Relaxed surfaces of BiGaSe3 (Ama2)

Miller indices refer to the conventional cell with roughly a = 4.1 Å, b = 24.0 Å, c = 6.6 Å. A slab's termination, or an adsorbate's site, needn't be the most stable one. Unless it was free, the lattice is the bulk crystal's, which may come from another functional.

A (010) slab (4 Bi, 4 Ga and 12 Se atoms), relaxed in r2SCAN+rVV10 with the first 12 atoms held:
20
Lattice="4.0413 0 0 0 6.5006 0 0 0 33.6321" pbc="T T F"
Se 3.031 1.829 10.505
Se 1.01 5.079 12.092
Bi 3.031 3.214 13.258
Ga 1.01 6.147 14.285
Se 1.01 1.95 14.931
Se 3.031 5.105 15.367
Se 1.01 5.105 18.265
Se 3.031 1.95 18.701
Ga 3.031 6.147 19.347
Bi 1.01 3.214 20.374
Se 3.031 5.079 21.54
Se 1.01 1.829 23.127
Se 1.01 1.863 7.258
Se 3.031 5.163 7.772
Ga 3.031 2.869 8.335
Bi 1.01 6.477 9.357
Bi 3.031 6.477 24.275
Ga 1.01 2.869 25.297
Se 1.01 5.163 25.86
Se 3.031 1.863 26.374
